Relaxed point defects in Sc2CO (R-3m)

Each is one defect in a periodic cell, named by the atoms that it adds and removes. Nearby atoms may have rearranged, and its site needn't be the most stable one. Unless it was free, the lattice is the bulk crystal's, which may come from another functional.

Sc in place of one C atom (C14O15Sc31, charge -2, atomic moments summing to 0.7 μB), loosely relaxed in r2SCAN:
60
Lattice="4.8523 -6.5368 -5.282 3.2349 -7.4706 5.282 -8.0872 -0.9338 -5.282" pbc="T T T"
O -1.608 -8.44 -7.839
O -3.246 -5.572 -7.849
Sc -1.669 -10.225 -6.531
Sc -3.25 -7.48 -6.489
Sc 0.012 -7.504 -6.504
Sc -4.842 -4.722 -6.549
C 0.004 -9.358 -5.279
C 3.232 -9.341 -5.277
C -1.632 -6.545 -5.261
C 1.639 -6.549 -5.265
C -3.267 -3.736 -5.272
Sc -0.02 -11.281 -4.047
Sc 3.215 -11.199 -4.028
Sc 4.869 -8.461 -3.989
Sc -1.608 -8.416 -4.018
Sc 1.625 -8.417 -4.016
Sc -3.238 -5.596 -4.023
Sc 0.01 -5.619 -4.028
Sc 3.212 -5.582 -3.973
Sc -4.916 -2.793 -4.049
Sc -1.636 -2.815 -4.01
Sc 1.734 -13.963 -3.621
O -1.559 -10.344 -2.692
O 4.824 -10.24 -2.65
O -4.908 -4.6 -2.695
O 3.291 -13.053 -2.573
O 1.637 -10.287 -2.633
O -3.225 -7.482 -2.621
O -0.005 -7.481 -2.645
O 3.22 -7.471 -2.618
O -1.644 -4.683 -2.648
O 1.605 -4.71 -2.638
O -3.227 -1.854 -2.636
Sc -3.113 -9.633 -1.513
Sc -5.087 -6.279 -1.496
Sc 4.82 -12.14 -1.254
Sc -1.571 -6.502 -1.283
Sc -0.004 -3.755 -1.287
Sc -3.257 -3.731 -1.253
Sc -1.659 -0.948 -1.333
Sc 1.587 -12.12 -1.223
Sc -0.016 -9.351 -1.25
Sc 3.21 -9.344 -1.244
Sc 1.621 -6.559 -1.248
Sc -3.892 -7.836 -0.383
C 3.211 -11.216 0.005
C 6.419 -11.2 -0.004
C -1.694 -8.395 -0.028
C 1.601 -8.418 0.002
C 4.834 -8.405 0.045
C -3.264 -5.651 -0.04
C -0.029 -5.612 -0.01
C 3.218 -5.625 0.032
C 1.588 -2.854 -0.037
Sc 4.831 -10.315 1.244
Sc 1.57 -4.674 1.229
Sc -0.022 -7.484 1.266
Sc 3.215 -7.479 1.306
O 3.178 -9.452 2.61
O 1.505 -6.508 2.596

O in place of one C atom (C31O33Sc64, charge +2), relaxed in r2SCAN:
128
Lattice="-6.4697 -3.7353 10.5641 0 7.4706 10.5641 -6.4697 3.7353 -10.5641" pbc="T T T"
O -8.058 2.818 -7.962
O -4.881 2.818 -7.963
O -6.47 5.569 -7.963
Sc -6.468 3.735 -6.551
C -3.235 1.867 -5.282
C -4.852 4.669 -5.283
Sc -8.089 2.801 -4.017
Sc -4.857 2.802 -4.017
Sc -6.473 5.6 -4.016
O -8.093 0.931 -2.634
O -6.47 3.735 -2.637
O -3.231 3.731 -2.634
O -4.854 6.542 -2.634
Sc -9.699 1.869 -1.275
Sc -6.468 1.87 -1.273
Sc -3.239 1.871 -1.278
Sc -8.083 4.667 -1.272
Sc -4.853 4.667 -1.273
Sc -6.467 7.463 -1.276
C -6.47 -0.001 0
C -3.197 0 0
O 0 0 0
C -8.092 2.798 0
C -4.848 2.799 0
C -1.599 2.768 0
C -6.47 5.607 0
C -3.235 5.602 0
C -4.871 8.437 0
Sc -8.079 0.936 1.268
Sc -4.866 0.937 1.267
Sc -11.279 0.958 1.278
Sc -1.665 0.96 1.275
Sc -9.699 3.742 1.268
Sc -6.473 3.734 1.265
Sc -3.246 3.742 1.266
Sc -8.092 6.525 1.267
Sc -4.852 6.525 1.266
Sc -6.471 9.285 1.276
O -8.093 -0.932 2.634
O -9.732 1.852 2.614
O -6.47 1.865 2.633
O -3.207 1.85 2.614
O -8.089 4.67 2.632
O -4.85 4.67 2.633
O -1.616 4.663 2.634
O -6.47 7.503 2.614
O -3.24 7.474 2.634
Sc -9.702 0 4.02
Sc -6.467 -0.003 4.015
Sc -3.233 -0.001 4.019
Sc -11.32 2.802 4.02
Sc -8.082 2.803 4.02
Sc -4.852 2.802 4.02
Sc -1.614 2.801 4.019
Sc -9.704 5.604 4.014
Sc -6.468 5.6 4.02
Sc -3.231 5.603 4.016
Sc -8.085 8.404 4.02
Sc -4.85 8.404 4.02
C -6.47 -1.867 5.284
C -3.235 -1.868 5.282
C -8.087 0.933 5.282
C -4.852 0.933 5.282
C -1.619 0.934 5.281
C -9.706 3.735 5.282
C -6.47 3.735 5.282
C -3.234 3.734 5.282
C 0 3.735 5.282
C -11.321 6.536 5.283
C -8.088 6.536 5.282
C -4.852 6.536 5.282
C -1.618 6.536 5.283
C -6.47 9.337 5.28
Sc -8.09 -0.935 6.544
Sc -4.855 -0.934 6.544
Sc -9.709 1.866 6.548
Sc -6.472 1.87 6.544
Sc -3.235 1.865 6.55
Sc -11.326 4.668 6.545
Sc -8.088 4.667 6.544
Sc -4.857 4.666 6.544
Sc -1.62 4.668 6.544
Sc -9.707 7.47 6.545
Sc -6.473 7.473 6.549
Sc -3.238 7.47 6.544
O -6.469 -0.033 7.95
O -3.24 -0.005 7.93
O -8.09 2.799 7.931
O -4.851 2.8 7.932
O -1.617 2.807 7.93
O -9.732 5.619 7.95
O -6.47 5.604 7.931
O -4.847 8.401 7.93
O -3.207 5.618 7.951
O -1.589 8.387 7.963
Sc -6.469 -1.815 9.288
Sc -8.087 0.945 9.298
Sc -4.847 0.944 9.297
Sc -9.694 3.727 9.297
Sc -6.467 3.735 9.299
Sc -3.241 3.728 9.296
Sc -11.275 6.509 9.289
Sc -8.074 6.533 9.297
Sc -4.861 6.533 9.296
Sc -1.661 6.511 9.286
C -4.873 -0.969 10.564
C -6.47 1.862 10.564
C -3.235 1.867 10.564
C -8.092 4.671 10.564
C -4.848 4.672 10.564
C -1.597 4.702 10.564
C -9.743 7.469 10.564
Sc -6.473 0.006 11.84
Sc -8.087 2.802 11.837
Sc -4.857 2.802 11.836
Sc -9.701 5.598 11.842
Sc -6.472 5.6 11.837
Sc -3.241 5.6 11.839
O -4.853 0.927 13.198
O -6.47 3.735 13.201
O -3.23 3.739 13.198
O -4.847 6.538 13.197
Sc -6.467 1.869 14.58
Sc -8.083 4.668 14.581
Sc -4.851 4.668 14.58
Sc -6.472 3.734 17.116
O -6.47 1.9 18.527
O -4.882 4.652 18.525

C in place of one O atom (C33O31Sc64, charge -2), relaxed in r2SCAN:
128
Lattice="-6.4697 -3.7353 10.5641 0 7.4706 10.5641 -6.4697 3.7353 -10.5641" pbc="T T T"
C -6.469 3.735 -10.561
Sc -6.466 3.736 -6.537
Sc -8.064 2.815 -3.982
Sc -4.875 2.815 -3.983
Sc -6.47 5.577 -3.982
C -6.469 3.735 -2.641
Sc -9.695 1.871 -1.262
Sc -6.469 1.894 -1.301
Sc -3.238 1.871 -1.261
Sc -8.063 4.656 -1.299
Sc -4.874 4.655 -1.301
Sc -6.468 7.463 -1.261
C -9.709 -0.001 0.002
C -3.23 0 0.001
C -8.105 2.791 0.03
C -4.835 2.792 0.029
C -6.469 5.622 0.03
Sc -11.322 0.934 1.268
Sc -8.085 0.94 1.263
Sc -4.858 0.939 1.263
Sc -1.622 0.935 1.268
Sc -9.7 3.736 1.263
Sc -6.473 3.734 1.254
Sc -3.245 3.735 1.263
Sc -8.086 6.53 1.262
Sc -4.858 6.529 1.263
Sc -6.471 9.335 1.268
O -9.704 1.868 2.641
O -6.469 1.864 2.645
O -3.234 1.868 2.641
O -8.09 4.671 2.644
O -4.848 4.671 2.645
O -6.469 7.471 2.641
Sc -9.709 0 4.019
Sc -6.466 -0.002 4.018
Sc -3.224 0 4.019
Sc -11.324 2.795 4.019
Sc -8.087 2.801 4.014
Sc -4.847 2.8 4.014
Sc -1.61 2.796 4.019
Sc -9.703 5.605 4.017
Sc -6.467 5.606 4.014
Sc -3.23 5.604 4.018
Sc -8.08 8.412 4.019
Sc -4.852 8.411 4.02
C -6.469 -1.866 5.282
C -11.304 0.944 5.252
C -8.083 0.938 5.28
C -4.855 0.937 5.28
C -1.634 0.943 5.253
C -9.699 3.737 5.28
C -6.47 3.735 5.279
C -3.239 3.736 5.28
C -11.32 6.536 5.282
C -8.086 6.532 5.28
C -4.854 6.532 5.28
C -1.617 6.537 5.282
C -6.47 9.319 5.252
Sc -8.095 -0.934 6.547
Sc -4.847 -0.934 6.547
Sc -9.714 1.864 6.544
Sc -6.472 1.866 6.546
Sc -3.231 1.863 6.543
Sc -11.327 4.663 6.547
Sc -8.091 4.67 6.546
Sc -4.852 4.67 6.547
Sc -1.616 4.664 6.546
Sc -9.703 7.476 6.547
Sc -6.471 7.478 6.543
Sc -3.24 7.476 6.546
O -9.657 0.001 7.921
O -6.469 0 7.923
O -3.282 -0.001 7.924
O -11.297 2.843 7.922
O -8.081 2.804 7.922
O -4.855 2.804 7.923
O -1.639 2.842 7.923
O -9.704 5.603 7.923
O -6.469 5.598 7.922
O -3.234 5.603 7.923
O -8.111 8.363 7.924
O -4.829 8.364 7.923
Sc -6.467 -1.866 9.3
Sc -8.091 0.934 9.298
Sc -4.843 0.934 9.299
Sc -9.705 3.73 9.299
Sc -6.466 3.736 9.304
Sc -3.229 3.73 9.3
Sc -11.317 6.536 9.3
Sc -8.081 6.543 9.298
Sc -4.853 6.542 9.3
Sc -1.616 6.536 9.299
C -8.083 -0.937 10.566
C -4.855 -0.938 10.566
C -9.691 1.875 10.57
C -6.47 1.866 10.564
C -3.248 1.876 10.571
C -11.322 4.673 10.566
C -8.088 4.67 10.564
C -4.851 4.669 10.564
C -1.615 4.674 10.566
C -6.469 7.454 10.571
Sc -6.472 0.002 11.828
Sc -8.093 2.799 11.829
Sc -4.851 2.799 11.829
Sc -9.705 5.6 11.829
Sc -6.472 5.607 11.829
Sc -3.239 5.602 11.828
O -6.469 -1.864 13.201
O -8.084 0.938 13.204
O -4.855 0.94 13.205
O -9.699 3.736 13.205
O -6.469 3.735 13.205
O -3.239 3.735 13.205
O -11.318 6.535 13.201
O -8.083 6.531 13.205
O -4.854 6.533 13.206
O -1.62 6.535 13.2
Sc -6.467 1.864 14.581
Sc -8.087 4.672 14.581
Sc -4.845 4.671 14.581
C -6.47 0.016 15.839
C -9.69 5.594 15.839
C -3.247 5.596 15.84
Sc -6.472 3.734 17.106
O -6.469 1.873 18.488
O -8.083 4.667 18.487
O -4.857 4.666 18.487
